Relaxed structures: Fm-3m Ag(110) on P42/nmc HfO2(100)

3 cells of Ag(110) on 2 of HfO2(100), with [1-1-2] along [001]; the film is strained by +3.0% and +0.8% in the plane and −1.2% along its normal. The learned potential PET-MAD placed the film on the substrate, for up to three pairs of terminations. DFT then relaxed up to 6 Å on each side of the interface, with the rest of the substrate held and the rest of the film rigid, and the same atoms of each slab alone.

The interface (Ag24Hf22O44), relaxed in r2SCAN+rVV10:
90
Lattice="0 5.1523 0 -7.1284 0 0 0 0 43.2" pbc="T T F"
O -5.346 0.911 6.549
O -1.782 0.911 6.549
O -5.348 3.343 6.614
O -1.783 3.343 6.614
Hf -3.565 2.046 6.889
Hf -0.001 2.046 6.889
Hf -5.346 4.676 8.153
Hf -1.782 4.676 8.153
O -7.127 0.693 8.401
O -3.563 0.693 8.401
O -3.565 3.313 8.448
O -0.001 3.313 8.448
O -5.348 4.135 10.214
O -1.784 4.135 10.214
O -5.346 1.568 10.37
O -1.782 1.568 10.37
Hf -7.126 2.522 10.38
Hf -3.562 2.522 10.38
Hf -5.346 0 12.053
Hf -1.782 0 12.053
O -3.564 1.038 12.053
O 0 1.038 12.053
O -3.564 3.615 12.053
O 0 3.615 12.053
O -5.346 1.538 13.835
O -1.782 1.538 13.835
Hf -3.564 2.576 13.835
Hf 0 2.576 13.835
O -5.346 4.114 13.835
O -1.782 4.114 13.835
Hf -5.346 0 15.618
Hf -1.782 0 15.618
O -3.564 1.038 15.618
O 0 1.038 15.618
O -3.564 3.615 15.618
O 0 3.615 15.618
O -5.346 1.538 17.4
O -1.782 1.538 17.4
Hf -3.564 2.576 17.4
Hf 0 2.576 17.4
O -5.346 4.114 17.4
O -1.782 4.114 17.4
Hf -5.346 0 19.182
Hf -1.782 0 19.182
O -3.564 1.038 19.182
O 0 1.038 19.182
O -3.564 3.615 19.182
O 0 3.615 19.182
O -5.348 1.559 20.9
O -1.782 1.566 20.869
Hf -3.567 2.523 20.876
Hf 0.001 2.528 20.878
O -5.352 4.137 20.993
O -1.774 4.125 21.013
O -3.543 0.784 22.787
O -0.03 0.793 22.814
O -7.082 3.397 22.781
O -3.602 3.409 22.77
Hf -5.351 4.788 23.006
Hf -1.781 4.768 23.007
Hf -3.569 2.146 24.341
Hf -0.005 2.158 24.379
O -1.766 3.45 24.545
O -5.353 1.028 24.584
O -5.352 3.495 24.636
O -1.791 0.996 24.659
Ag -7.051 4.865 26.847
Ag -2.305 1.413 26.945
Ag -4.662 3.204 26.911
Ag -7.047 2.291 28.12
Ag -4.677 0.619 28.199
Ag -2.295 3.983 28.213
Ag -7.048 4.869 29.616
Ag -2.295 1.41 29.685
Ag -4.678 3.183 29.667
Ag -7.045 2.293 31.029
Ag -4.697 0.589 31.06
Ag -2.277 4 31.067
Ag -2.296 1.433 32.49
Ag -4.672 3.151 32.49
Ag -7.048 4.868 32.49
Ag -4.671 0.573 33.884
Ag -7.047 2.291 33.884
Ag -2.295 4.008 33.884
Ag -2.295 1.429 35.379
Ag -4.671 3.147 35.379
Ag -7.047 4.864 35.379
Ag -4.673 0.57 36.653
Ag -7.049 2.287 36.653
Ag -2.297 4.005 36.653

The strained slab of Fm-3m Ag(110) alone (Ag24), relaxed in r2SCAN+rVV10:
24
Lattice="0 5.1523 0 -7.1284 0 0 0 0 23.04" pbc="T T F"
Ag -2.297 1.425 6.641
Ag -4.674 3.138 6.64
Ag -7.054 4.854 6.64
Ag -4.675 0.562 7.908
Ag -7.049 2.279 7.914
Ag -2.299 4 7.914
Ag -2.301 1.423 9.416
Ag -4.676 3.141 9.416
Ag -7.054 4.854 9.414
Ag -4.678 0.564 10.8
Ag -7.053 2.279 10.8
Ag -2.301 3.998 10.802
Ag -2.3 1.421 12.237
Ag -4.676 3.139 12.237
Ag -7.052 4.856 12.237
Ag -4.675 0.561 13.631
Ag -7.052 2.279 13.631
Ag -2.299 3.996 13.631
Ag -2.299 1.418 15.126
Ag -4.675 3.135 15.126
Ag -7.051 4.853 15.126
Ag -4.677 0.558 16.4
Ag -7.053 2.276 16.4
Ag -2.301 3.993 16.4
